Relaxed structures: Pnma LaInO3(110) on I41/amd BaCu2O2(100)

1 cell of LaInO3(110) on 1 of BaCu2O2(100), with [001] along [010]; the film is strained by −0.5% and −1.2% in the plane and +0.8% along its normal. The learned potential PET-MAD placed the film on the substrate, for up to three pairs of terminations. DFT then relaxed up to 6 Å on each side of the interface, with the rest of the substrate held and the rest of the film rigid, and the same atoms of each slab alone.

The interface (14 Ba, 28 Cu, 16 In, 16 La and 76 O atoms), relaxed in r2SCAN+rVV10:
150
Lattice="5.6927 0 0 0 10.027 0 0 0 53.76" pbc="T T F"
Cu 0.001 0.517 7.458
Ba 2.846 2.363 7.826
O 5.691 2.365 7.839
Ba 0.003 5.028 7.841
Cu 1.424 8.655 7.856
Cu 4.264 8.655 7.86
O 2.842 4.833 8
O 5.691 7.541 7.999
O 2.844 9.768 8.037
Cu 2.846 6.012 9.359
Cu 5.692 1.603 9.577
O 2.845 2.545 10.68
Cu 1.413 3.698 10.677
Cu 4.274 3.699 10.676
O 5.691 4.87 10.69
O 2.847 7.3 10.683
Ba 0 7.489 10.726
Ba 2.847 9.96 10.738
O 5.69 0.151 10.758
Cu 0 1.253 12.181
Cu 2.846 6.267 12.181
O 0 2.403 13.604
Ba 2.846 2.507 13.604
Ba 0 5.013 13.604
O 2.846 5.117 13.604
O 0 7.624 13.604
Cu 1.423 8.774 13.604
Cu 4.269 8.774 13.604
O 2.846 9.923 13.604
Cu 0 1.253 15.027
Cu 2.846 6.267 15.027
Ba 2.846 0 16.45
O 0 0.104 16.45
O 2.846 2.61 16.45
Cu 1.423 3.76 16.45
Cu 4.269 3.76 16.45
O 0 4.91 16.45
O 2.846 7.417 16.45
Ba 0 7.52 16.45
Cu 0 1.253 17.873
Cu 2.846 6.267 17.873
O 0 2.403 19.296
Ba 2.846 2.507 19.296
Ba 0 5.013 19.296
O 2.846 5.117 19.296
O 0 7.624 19.296
Cu 1.423 8.774 19.296
Cu 4.269 8.774 19.296
O 2.846 9.923 19.296
Cu 0.015 1.215 20.682
Cu 2.828 5.973 20.95
O 0.002 4.779 21.954
O 2.853 2.501 22.143
Cu 1.408 3.64 22.072
Cu 4.3 3.632 22.076
Ba 5.653 7.323 22.133
Ba 2.871 9.885 22.131
O 0.034 0.13 22.151
O 2.816 7.01 22.487
Cu 0.021 1.602 23.269
Cu 2.736 6.32 24.225
O 0.029 2.823 24.702
O 0.071 7.541 24.686
Ba 2.862 2.85 24.829
Cu 1.479 8.659 24.784
Cu 4.328 8.664 24.877
O 2.896 9.859 24.871
Cu 0.167 1.33 25.705
O 2.613 5.42 25.924
Ba 5.49 5.416 25.92
O 0.288 9.973 26.887
La 2.676 9.759 27.249
O 3.365 2.006 27.272
O 4.119 7.645 27.413
In 2.553 6.407 27.907
In 5.276 1.458 28.178
O 0.917 5.216 28.512
O 1.825 8.195 29.004
La 2.484 3.272 29.099
O 4.227 0.04 29.38
O 1.361 1.188 29.41
La 5.235 7.932 29.412
O 4.804 2.962 29.548
O 3.63 5.677 29.667
In 5.439 4.774 30.401
In 2.466 9.687 30.515
O 1.442 3.714 31.189
O 0.335 6.549 31.396
La 5.441 1.555 31.477
O 3.619 8.27 31.659
O 0.79 9.452 31.78
O 3.141 1.203 31.905
La 2.635 6.14 31.925
O 4.277 4.089 32.201
In 2.533 2.994 32.899
In 5.38 8.007 32.898
O 0.788 1.923 33.564
La 2.444 9.855 33.847
O 1.885 4.791 33.897
O 4.265 6.582 34.075
O 1.422 7.716 34.146
O 4.733 9.506 34.327
La 5.289 4.443 34.377
O 3.636 2.345 34.659
In 5.38 1.275 35.327
In 2.534 6.289 35.326
O 1.433 0.208 35.993
O 0.335 3.071 36.324
La 5.471 8.135 36.275
O 3.649 4.863 36.501
O 0.801 5.997 36.575
La 2.623 2.724 36.804
O 3.181 7.788 36.756
O 4.277 0.626 37.087
In 5.38 4.57 37.754
In 2.533 9.585 37.755
O 0.788 8.513 38.42
La 2.444 6.419 38.703
O 1.885 1.354 38.753
O 4.265 3.145 38.931
O 1.422 4.28 39.002
La 5.289 1.007 39.233
O 4.733 6.07 39.183
O 3.636 8.936 39.515
In 2.534 2.853 40.182
In 5.38 7.866 40.182
O 1.455 6.778 40.873
La 5.491 4.722 41.099
O 3.634 1.369 41.248
O 0.314 9.645 41.176
O 0.773 2.585 41.443
O 3.208 4.288 41.699
La 2.61 9.282 41.652
O 4.315 7.163 41.901
In 5.285 1.128 42.545
In 2.621 6.098 42.66
O 0.833 5.091 43.298
O 1.999 7.895 43.602
O 1.336 0.804 43.725
La 2.257 2.923 43.685
O 4.189 9.674 43.72
O 4.517 2.542 43.996
La 5.365 7.643 44.033
O 3.841 5.709 44.507
In 5.26 4.339 44.832
In 2.376 9.454 45.021
O 0.921 3.175 45.711
O 0.488 8.935 45.814
La 5.335 1.032 45.889
O 3.19 0.753 46.3

The strained slab of Pnma LaInO3(110) alone (16 In, 16 La and 48 O atoms), relaxed in r2SCAN+rVV10:
80
Lattice="5.6927 0 0 0 10.027 0 0 0 33.6" pbc="T T F"
O 0.353 0.087 7.035
La 2.488 9.817 7.395
O 3.337 1.911 7.512
O 3.778 7.693 7.619
In 5.22 1.409 8.314
In 2.427 6.512 8.489
O 1.024 5.129 8.834
La 2.507 3.194 9.314
O 1.675 8.307 9.322
O 4.167 0.037 9.597
O 1.319 1.184 9.62
O 4.838 2.969 9.73
La 5.108 7.962 9.66
O 3.692 5.783 10.03
In 5.465 4.763 10.668
In 2.428 9.73 10.774
O 1.458 3.698 11.44
O 0.359 6.575 11.632
La 5.443 1.579 11.696
O 3.617 8.286 11.89
O 3.145 1.219 12.145
O 0.779 9.487 12.069
La 2.634 6.149 12.226
O 4.294 4.078 12.456
In 2.53 2.998 13.152
In 5.378 8.01 13.15
O 0.785 1.926 13.817
O 1.883 4.794 14.15
La 2.441 9.858 14.1
O 4.263 6.585 14.328
O 1.419 7.719 14.399
La 5.287 4.446 14.63
O 4.731 9.509 14.58
O 3.634 2.349 14.912
In 5.377 1.278 15.579
In 2.532 6.292 15.579
O 1.43 0.211 16.246
La 5.468 8.138 16.528
O 0.333 3.074 16.577
O 3.647 4.866 16.754
O 0.798 6 16.828
O 3.179 7.791 17.009
La 2.621 2.727 17.058
O 4.275 0.629 17.34
In 5.378 4.573 18.006
In 2.53 9.588 18.008
O 0.785 8.516 18.673
O 1.883 1.357 19.006
La 2.441 6.422 18.956
O 4.263 3.148 19.184
O 1.419 4.283 19.255
O 4.731 6.072 19.436
La 5.287 1.01 19.486
O 3.634 8.939 19.768
In 2.532 2.856 20.435
In 5.377 7.869 20.436
O 1.452 6.781 21.126
La 5.488 4.725 21.352
O 0.312 9.648 21.429
O 3.632 1.372 21.501
O 0.77 2.588 21.696
La 2.608 9.285 21.905
O 3.205 4.291 21.952
O 4.313 7.166 22.154
In 5.282 1.131 22.798
In 2.619 6.101 22.913
O 0.83 5.094 23.551
La 2.255 2.926 23.938
O 1.997 7.898 23.855
O 1.333 0.807 23.978
O 4.186 9.677 23.973
O 4.514 2.545 24.249
La 5.363 7.646 24.286
O 3.838 5.712 24.76
In 5.257 4.342 25.085
In 2.374 9.457 25.274
O 0.918 3.178 25.964
La 5.332 1.036 26.142
O 0.485 8.938 26.067
O 3.187 0.756 26.553

The interface (14 Ba, 28 Cu, 16 In, 16 La and 76 O atoms), relaxed in r2SCAN+rVV10:
150
Lattice="5.6927 0 0 0 10.027 0 0 0 51.84" pbc="T T F"
Cu 0.001 0.517 6.527
Ba 2.846 2.363 6.896
O 5.691 2.365 6.909
Ba 0.003 5.028 6.91
Cu 1.424 8.655 6.926
Cu 4.264 8.655 6.929
O 2.842 4.833 7.07
O 5.691 7.541 7.069
O 2.844 9.768 7.106
Cu 2.846 6.012 8.428
Cu 5.692 1.603 8.647
Cu 1.413 3.698 9.746
Cu 4.274 3.699 9.746
O 5.69 0.151 9.828
O 2.845 2.545 9.75
O 5.691 4.87 9.76
O 2.847 7.3 9.752
Ba 0 7.489 9.796
Ba 2.847 9.96 9.807
Cu 0 1.253 11.25
Cu 2.846 6.267 11.25
O 0 2.403 12.673
Ba 2.846 2.507 12.673
Ba 0 5.013 12.673
O 2.846 5.117 12.673
O 0 7.624 12.673
Cu 1.423 8.774 12.673
Cu 4.269 8.774 12.673
O 2.846 9.923 12.673
Cu 0 1.253 14.097
Cu 2.846 6.267 14.097
Ba 2.846 0 15.52
O 0 0.104 15.52
O 2.846 2.61 15.52
Cu 1.423 3.76 15.52
Cu 4.269 3.76 15.52
O 0 4.91 15.52
O 2.846 7.417 15.52
Ba 0 7.52 15.52
Cu 0 1.253 16.943
Cu 2.846 6.267 16.943
O 0 2.403 18.366
Ba 2.846 2.507 18.366
Ba 0 5.013 18.366
O 2.846 5.117 18.366
O 0 7.624 18.366
Cu 1.423 8.774 18.366
Cu 4.269 8.774 18.366
O 2.846 9.923 18.366
Cu 2.848 6.327 19.723
Cu 5.679 1.361 19.873
Ba 2.825 0.064 21.138
O 2.851 7.482 21.126
O 2.881 2.714 21.245
Cu 1.469 3.868 21.206
Cu 4.288 3.876 21.208
O 0.033 5.001 21.201
O 5.655 0.235 21.312
Ba 5.675 7.625 21.274
Cu 2.836 6.208 22.422
Cu 0.028 1.03 22.982
O 2.55 9.983 23.669
O 2.827 5.092 23.817
Ba 3.011 2.432 23.998
Ba 0.136 4.755 24.085
Cu 1.116 8.995 24.274
Cu 4.035 9.121 24.273
O 0.078 2.053 24.533
O 5.335 7.945 24.851
La 3.209 6.455 25.759
Cu 5.565 0.964 26.023
O 4.231 4.194 26.101
O 1.031 5.917 26.207
O 2.352 8.612 26.441
In 0.434 7.958 26.955
In 3.415 2.89 27.364
O 5.427 9.961 27.625
O 4.425 6.95 27.826
La 0.309 4.889 28.168
O 2.307 1.514 28.34
La 3.177 9.312 28.468
O 2.606 4.435 28.6
O 5.023 2.772 28.653
O 1.476 7.289 28.866
In 0.448 1.197 29.418
In 3.244 6.248 29.569
O 4.998 5.27 30.289
O 3.913 8.059 30.5
La 3.358 3.008 30.571
O 1.558 9.813 30.597
O 4.461 0.882 30.787
O 1.072 2.687 30.974
La 0.504 7.692 31.022
O 2.16 5.597 31.306
In 3.287 9.521 31.949
In 0.439 4.509 31.951
O 4.387 3.437 32.616
La 0.35 1.342 32.899
O 5.485 6.305 32.949
O 2.172 8.096 33.127
O 5.021 9.23 33.198
O 2.639 0.993 33.379
La 3.196 5.958 33.429
O 1.543 3.86 33.71
In 3.286 2.789 34.378
In 0.441 7.804 34.378
O 5.032 1.722 35.045
La 3.377 9.649 35.327
O 3.935 4.585 35.376
O 1.555 6.377 35.552
O 4.4 7.512 35.627
O 1.087 9.302 35.807
La 0.53 4.238 35.856
O 2.184 2.14 36.139
In 0.439 1.072 36.807
In 3.287 6.085 36.805
O 4.387 0.001 37.472
O 5.485 2.869 37.805
La 0.35 7.933 37.755
O 2.172 4.659 37.983
O 5.021 5.794 38.054
O 2.639 7.584 38.235
La 3.196 2.521 38.285
O 1.543 0.423 38.566
In 0.441 4.367 39.234
In 3.286 9.38 39.234
O 5.029 8.319 39.848
La 3.361 6.167 40.133
O 3.918 1.167 40.232
O 1.602 2.96 40.395
O 4.419 4.05 40.514
O 1.072 5.876 40.633
La 0.523 0.849 40.664
O 2.164 8.707 40.97
In 0.407 7.677 41.578
In 3.304 2.643 41.761
O 4.35 6.653 42.225
La 0.393 4.534 42.62
O 5.37 9.421 42.633
O 2.14 1.129 42.689
O 5.166 2.32 42.846
O 2.643 4.197 43.08
La 3.077 9.026 43.156
O 1.547 6.992 43.382
In 0.451 0.923 43.92
In 3.42 5.876 43.972
O 5.316 5.282 44.695
O 3.788 7.676 45.043
O 1.187 9.561 45.132
La 0.339 7.431 45.316

The strained slab of Pnma LaInO3(110) alone (16 In, 16 La and 48 O atoms), relaxed in r2SCAN+rVV10:
80
Lattice="5.6927 0 0 0 10.027 0 0 0 33.6" pbc="T T F"
La 3.164 6.412 7.115
O 4.031 4.272 7.188
O 0.908 6.21 7.336
O 2.455 8.608 7.686
In 3.307 2.923 8.445
In 0.564 8.02 8.404
O 4.407 6.903 9.013
La 0.249 4.865 9.255
O 5.477 9.705 9.288
O 2.312 1.548 9.53
O 4.986 2.735 9.683
O 2.547 4.501 9.689
La 3.232 9.365 9.756
O 1.511 7.24 10.142
In 0.453 1.223 10.617
In 3.256 6.223 10.803
O 4.998 5.18 11.418
La 3.369 3.014 11.72
O 3.916 8.021 11.747
O 1.571 9.844 11.859
O 4.447 0.909 11.984
O 1.071 2.704 12.138
La 0.511 7.732 12.242
O 2.173 5.568 12.517
In 0.436 4.513 13.148
In 3.283 9.525 13.146
O 4.384 3.441 13.813
La 0.347 1.346 14.096
O 5.481 6.309 14.146
O 2.169 8.1 14.324
O 5.018 9.234 14.395
O 2.636 0.997 14.576
La 3.192 5.962 14.626
O 1.539 3.864 14.908
In 3.283 2.793 15.575
In 0.438 7.808 15.575
O 5.029 1.726 16.242
La 3.374 9.653 16.524
O 3.931 4.59 16.573
O 1.552 6.381 16.75
O 4.397 7.516 16.824
O 1.084 9.306 17.005
La 0.527 4.242 17.054
O 2.181 2.144 17.336
In 0.436 1.076 18.004
In 3.283 6.089 18.003
O 4.384 0.005 18.669
O 5.481 2.873 19.002
La 0.347 7.937 18.952
O 2.169 4.663 19.18
O 5.018 5.798 19.251
O 2.636 7.588 19.432
La 3.192 2.525 19.482
O 1.539 0.427 19.764
In 0.438 4.371 20.431
In 3.283 9.384 20.432
O 5.026 8.323 21.046
La 3.358 6.171 21.331
O 3.915 1.171 21.429
O 1.599 2.964 21.592
O 4.416 4.053 21.712
O 1.069 5.88 21.831
La 0.52 0.853 21.862
O 2.16 8.711 22.167
In 0.403 7.681 22.775
In 3.3 2.647 22.958
O 4.347 6.657 23.422
La 0.389 4.537 23.817
O 5.367 9.425 23.83
O 2.137 1.133 23.886
O 5.163 2.324 24.043
O 2.639 4.202 24.277
La 3.074 9.03 24.353
O 1.544 6.996 24.579
In 0.448 0.927 25.118
In 3.417 5.88 25.169
O 5.313 5.286 25.892
O 3.785 7.68 26.24
O 1.184 9.565 26.33
La 0.335 7.435 26.513
